Relaxed structures: amorphous Zr50Bi28Ti22 oxide

A learned potential made each cell by melting and quenching, and DFT then relaxed it at 0 K.

A cell of the glass, with its volume free (Bi10O67Ti8Zr18), relaxed in r2SCAN+rVV10:
103
Lattice="11.1689 0 0 0 11.1689 0 0 0 11.1689" pbc="T T T"
Ti 8.742 0.254 0.178
O 8.306 4.641 0.19
O 7.293 10.289 0.432
O 3.587 4.716 0.566
O 2.407 2.491 0.806
O 6.392 7.463 0.819
Zr 10.913 8.475 0.925
Bi 6.309 4.093 0.99
O 8.917 7.688 1.103
Bi 10.313 5.157 1.328
O 0.73 0.894 1.583
O 4.82 0.78 1.685
O 9.334 0.912 1.744
Bi 4.512 8.733 1.708
O 7.062 2.335 1.846
Zr 2.756 0.562 1.871
Ti 2.978 3.811 2.089
O 1.325 4.738 2.113
O 2.632 9.771 2.216
Ti 7.524 7.229 2.339
O 0.185 7.123 2.403
O 10.491 9.655 2.556
O 4.875 3.706 2.682
O 6.813 5.503 2.705
O 3.523 7.104 2.758
Ti 10.938 0.152 3.022
O 9.301 3.697 3.121
Ti 8.569 1.932 3.209
Zr 5.577 1.758 3.422
O 3.13 2.071 3.367
O 6.663 8.394 3.426
O 7.293 0.41 3.576
Zr 1.635 6.291 3.568
O 8.846 6.586 3.631
O 2.92 4.627 3.931
O 9.928 1.14 4.199
O 1.296 11.103 4.163
Zr 7.99 4.705 4.327
O 7.261 2.82 4.384
Bi 4.711 5.846 4.411
O 4.957 0.012 4.456
O 0.995 8.196 4.579
Bi 2.818 9.291 4.569
Zr 10.25 7.624 4.696
Zr 6.972 10.013 4.746
O 0.208 5.633 4.841
Ti 3.007 3.007 5.138
O 9.081 9.201 5.132
O 1.227 2.797 5.295
O 4.889 2.367 5.398
O 3.074 6.938 5.452
O 6.473 5.197 5.936
O 8.955 4.98 6.049
O 5.349 9.501 6.073
Bi 1.066 0.658 6.348
O 3.682 4.514 6.263
Bi 10.958 4.216 6.448
O 2.677 10.354 6.428
Zr 4.515 0.344 6.486
O 7.691 10.788 6.462
O 2.939 1.699 6.689
O 9.963 7.264 6.695
O 7.36 7.899 6.827
Bi 5.538 3.647 7.214
Zr 9.036 9.166 7.291
Zr 2.882 6.267 7.396
O 0.989 5.608 7.607
Zr 8.115 6.129 7.589
O 5.904 1.278 7.708
O 8.777 2.597 7.873
Zr 5.836 8.838 7.91
Zr 7.889 0.868 8.089
O 4.494 7.308 8.096
O 9.738 11.055 8.061
O 10.921 8.969 8.235
O 9.814 5.161 8.621
O 4.434 10.262 8.55
O 1.983 7.701 8.696
O 1.436 10.992 8.719
O 7.192 4.713 8.754
Zr 11.09 6.989 8.804
O 3.609 4.897 8.85
O 7.447 9.857 8.87
O 8.988 7.591 9.004
O 6.572 7.482 9.386
Ti 11.009 10.464 9.382
Zr 2.695 9.555 9.523
O 1.495 2.522 9.585
Zr 8.836 3.713 9.608
O 7.934 1.483 10.178
Zr 3.181 3.444 10.182
Bi 4.874 6.473 10.189
O 4.909 2.546 10.254
O 10.527 0.862 10.426
Zr 7.842 8.498 10.607
Bi 5.321 0.482 10.698
O 0.96 9.404 10.719
O 11.074 6.74 10.834
O 3.868 8.291 10.846
O 9.616 9.738 10.774
O 10.611 3.478 11.046
O 3.223 11.048 11.004
Ti 0.564 2.068 11.068

A cell of the glass, with its volume free (Bi10O67Ti8Zr18), relaxed in r2SCAN+rVV10:
103
Lattice="11.1334 0 0 0 11.1334 0 0 0 11.1334" pbc="T T T"
O 10.987 9.504 0.082
O 2.704 2.527 0.346
O 7.131 11.003 0.402
O 6.427 3.734 0.633
O 2.178 8.235 0.622
O 1.571 0.231 0.727
Zr 3.574 0.68 0.684
O 10.246 0.951 0.675
O 4.77 7.071 1.044
O 7.469 6.363 1.103
O 10.231 6.588 1.065
Ti 0.876 6.884 1.479
O 4.295 9.944 1.485
O 5.369 1.231 1.606
Zr 9.01 8.104 1.722
O 6.806 8.589 1.748
Ti 3.624 8.253 1.857
Zr 0.194 10.483 1.926
O 0.512 2.868 1.982
Bi 10.102 4.324 2.05
O 9.248 10.159 2.096
Zr 6.182 10.482 2.222
O 8.136 1.98 2.581
O 0.716 5.465 2.745
O 11.052 8.368 2.686
Zr 6.188 6.533 2.842
O 2.797 1.168 2.97
Bi 5.011 3.308 2.989
O 2.315 7.279 2.954
O 4.493 5.472 3.18
O 1.838 9.929 3.216
Ti 8.96 0.633 3.39
O 10.817 0.74 3.444
O 7.021 4.556 3.383
O 8.291 7.409 3.537
O 4.773 8.194 3.461
O 2.918 3.59 3.624
Zr 1.307 2.351 3.824
O 7.535 10.367 3.828
O 5.098 11.014 3.87
Zr 2.485 5.485 4.146
O 9.767 3.64 4.216
Ti 1.086 8.537 4.214
Ti 7.841 3.23 4.4
Zr 3.176 11.066 4.563
O 6.095 2.329 4.816
O 8.397 1.371 5.045
O 6.205 6.878 5.039
O 1.125 4.081 5.2
Zr 7.733 8.347 5.248
O 1.059 6.909 5.317
Ti 4.63 7.987 5.334
O 2.854 9.044 5.342
Zr 6.516 0.223 5.406
O 1.766 1.143 5.418
O 0.016 9.385 5.443
O 3.527 6.503 5.596
Bi 10.425 5.06 5.785
O 5.951 9.307 5.882
O 7.926 4.2 6.011
O 4.44 0.62 6.138
O 4.769 4.199 6.109
O 8.424 10.068 6.208
O 8.404 7.278 6.765
Ti 10.123 10.22 6.765
Zr 5.032 2.434 6.95
Bi 6.281 5.376 6.994
Zr 2.214 7.609 6.984
O 10.336 0.807 7.138
O 6.686 1.039 7.311
O 4.253 7.942 7.386
Bi 1.056 2.097 7.513
O 10.719 3.973 7.658
Bi 8.34 2.345 7.766
O 3.37 2.422 8.052
O 6.453 3.503 8.218
O 1.664 6.174 8.307
O 1.872 9.051 8.337
O 10.089 9.274 8.347
Bi 4.931 9.777 8.412
Zr 8.665 7.862 8.704
O 6.961 9.068 8.977
O 9.731 6.223 9.208
O 0.681 0.796 9.411
Zr 0.215 5.077 9.43
O 1.488 3.367 9.482
O 6.933 6.48 9.543
Ti 3.413 3.11 9.798
O 4.116 4.715 9.844
O 8.162 1.852 9.879
Zr 1.404 10.112 9.984
Bi 3.204 6.681 10.093
O 4.687 8.511 10.078
O 3.309 10.744 10.105
O 4.787 1.763 10.219
Bi 9.097 10.827 10.495
Bi 7.871 4.921 10.689
O 8.522 8.45 10.843
O 10.471 3.83 10.858
Zr 6.442 7.991 10.873
Zr 6.54 1.871 11.114
Zr 0.62 2.182 11.129
O 1.369 5.842 11.097

A cell of the glass, with its volume free (Bi10O67Ti8Zr18), relaxed in r2SCAN+rVV10:
103
Lattice="11.3665 0 0 0 11.3665 0 0 0 11.3665" pbc="T T T"
O 10.995 7.831 0.044
O 10.696 10.558 0.046
O 7.464 3.154 0.108
Ti 9.328 3.725 0.152
Zr 9.038 6.805 0.184
O 4.457 9.85 0.375
Zr 8.029 10.32 0.695
Ti 0.96 6.887 0.825
Zr 1.296 10.261 0.875
O 4.737 0.931 0.991
O 0.757 0.941 1.212
O 10.366 2.587 1.15
O 2.181 8.212 1.219
Zr 2.87 1.769 1.295
O 8.72 4.764 1.648
O 6.488 9.11 1.623
O 6.942 0.319 1.827
Bi 4.34 7.282 1.938
Bi 6.533 3.921 1.957
O 0.07 5.911 2.048
O 8.661 7.256 2.032
O 2.777 11.018 2.113
Zr 5.095 10.692 2.28
O 4.333 3.099 2.406
O 8.817 9.929 2.527
O 0.555 9.674 2.636
O 1.84 2.93 2.678
O 3.064 5.744 2.714
Zr 0.043 1.963 3.073
O 6.078 6.646 3.185
O 7.424 2.646 3.325
Zr 7.5 8.348 3.303
O 4.056 8.931 3.318
Ti 3.224 4.071 3.435
Bi 9.862 5.452 3.357
O 9.962 0.562 3.486
Zr 7.948 0.736 3.567
O 10.588 3.503 3.872
Zr 10.336 9.661 3.948
Zr 2.315 10.025 3.924
O 6.61 10.375 3.967
O 4.174 0.164 4.075
O 1.225 0.666 4.448
O 9.309 8.041 4.403
O 4.616 4.665 4.7
O 2.604 3.143 5.142
O 0.691 9.327 5.074
Zr 5.838 6.241 5.221
O 6.749 8.098 5.257
Zr 3.166 1.154 5.546
O 7.888 0.963 5.589
O 7.636 5.391 5.55
Bi 5.474 9.798 5.712
O 9.867 10.45 5.792
O 4.292 7.609 5.876
O 2.701 10.486 5.904
Zr 0.497 11.004 6.313
O 4.65 2.07 6.501
Zr 3.803 3.925 6.608
Bi 7.513 3.117 6.739
Bi 9.194 6.333 6.73
O 2.533 5.557 6.944
Ti 8.685 11.365 6.961
O 10.406 1.103 7.067
O 7.116 10.246 7.065
O 5.193 5.417 7.174
O 1.855 1.026 7.307
O 9.422 4.121 7.265
Ti 3.745 6.88 7.39
O 7.976 1.4 8.119
O 7.705 6.927 8.062
O 0.497 10.176 8.134
Bi 10.982 2.718 8.251
O 2.308 7.672 8.366
O 3.121 3.441 8.487
O 9.155 10.091 8.557
O 10.698 7.435 8.703
O 6.925 3.754 8.762
Bi 0.953 6.011 8.778
O 4.965 7.363 8.807
Bi 7.243 9.076 8.927
Zr 1.999 11.296 9.042
O 3.881 10.335 9.14
Zr 6.299 5.65 9.192
Zr 10.7 9.215 9.649
O 0.377 1.128 9.769
O 5.208 1.809 9.931
Zr 7.319 1.721 9.989
O 9.631 2.567 9.977
Ti 4.036 3.326 10.002
Bi 3.389 8.316 10.197
O 4.828 4.908 10.345
O 1.456 9.557 10.288
O 6.607 11.008 10.368
O 1.829 6.233 10.704
O 8.69 8.764 10.748
Ti 4.668 11.323 10.677
O 10.071 5.185 10.75
O 7.277 6.319 10.777
O 2.731 0.484 10.875
O 8.733 0.696 11.231
Ti 10.618 1.104 11.237
O 2.806 3.154 11.273

A cell of the glass, with its volume free (Bi10O67Ti8Zr18), relaxed in r2SCAN+rVV10:
103
Lattice="11.1433 0 0 0 11.1433 0 0 0 11.1433" pbc="T T T"
Zr 5.053 3.946 0.09
O 8.37 5.84 0.108
O 10.027 7.708 0.231
Ti 0.588 8.405 0.293
O 2.66 8.804 0.35
O 7.507 8.493 0.393
Zr 2.458 1.966 0.727
O 0.401 1.91 0.848
Zr 8.558 2.483 0.861
O 6.89 3.474 0.87
Zr 10.488 5.655 0.962
O 1.203 6.824 1.182
O 9.189 10.212 1.242
O 4.555 1.964 1.323
Zr 10.96 0.013 1.471
O 5.044 5.105 1.749
Ti 5.525 0.482 1.751
O 7.26 0.956 1.816
O 2.312 0.173 1.927
O 9.53 3.993 1.852
O 0.766 4.564 1.984
O 0.555 9.256 1.981
Bi 7.191 5.325 2.318
Zr 8.774 8.551 2.396
Zr 2.68 9.267 2.356
O 4.664 10.083 2.442
O 9.445 1.546 2.51
O 9.717 6.704 2.632
O 2.17 2.52 2.844
Zr 11.123 2.925 2.845
Bi 2.497 5.715 2.8
O 7.108 7.453 2.843
O 3.439 7.671 3.26
O 0.257 0.814 3.402
O 7.579 9.891 3.54
Ti 2.022 0.765 3.749
Zr 7.988 0.731 3.912
O 5.87 1.078 3.854
Bi 4.617 3.239 4.026
Bi 5.686 8.703 4.001
O 10.169 8.996 4.077
O 6.503 4.405 4.179
O 1.867 10.054 4.219
O 1.257 5.84 4.59
O 0.114 3.35 4.833
Bi 10.406 6.812 4.817
O 3.413 1.33 4.988
O 8.49 2.523 5.056
O 9.56 0.06 5.318
Ti 0.094 9.968 5.327
O 3.43 4.359 5.52
O 4.661 10.191 5.512
Ti 5.418 0.676 5.729
O 0.872 0.804 5.78
Ti 7.377 4.088 5.838
O 8.337 5.641 5.754
O 5.692 2.724 5.923
O 7.122 0.137 6
O 0.544 8.267 6.035
Zr 10.22 1.979 6.098
Zr 1.348 4.519 6.309
O 5.888 7.939 6.33
Ti 2.566 1.003 6.644
O 8.713 8.346 6.692
Bi 3.808 8.674 6.927
O 6.179 5.108 6.98
O 2.306 2.65 7.234
O 11.112 5.956 7.173
Zr 7.283 6.865 7.179
O 10.631 10.006 7.269
O 2.381 10.412 7.301
Zr 8.579 10.394 7.271
O 4.484 1.008 7.419
O 11.036 3.388 7.432
Bi 4.386 3.838 7.466
O 8.316 3.613 7.559
O 9.311 1.137 7.752
O 2.532 5.227 7.833
Zr 10.595 7.999 7.845
Zr 9.974 4.648 8.61
O 9.096 6.567 8.623
O 7.135 0.094 8.779
O 4.714 9.7 8.769
Zr 7.951 2.141 8.919
O 3.354 7.638 8.971
O 6.739 7.36 9.147
O 8.892 9.263 9.24
Zr 5.075 0.527 9.335
O 0.726 8.027 9.449
Bi 2.199 9.978 9.55
O 5.926 2.468 9.572
Bi 2.319 5.85 9.83
O 9.024 3.422 10.058
O 4.72 5.578 10.093
O 11.14 5.16 10.175
O 3.219 0.826 10.257
Ti 8.346 7.327 10.311
Bi 4.992 7.835 10.324
O 8.772 1.028 10.598
Zr 7.913 10.348 10.667
O 0.401 10.32 10.849
O 3.014 3.689 11.049
O 5.872 10.87 11.138
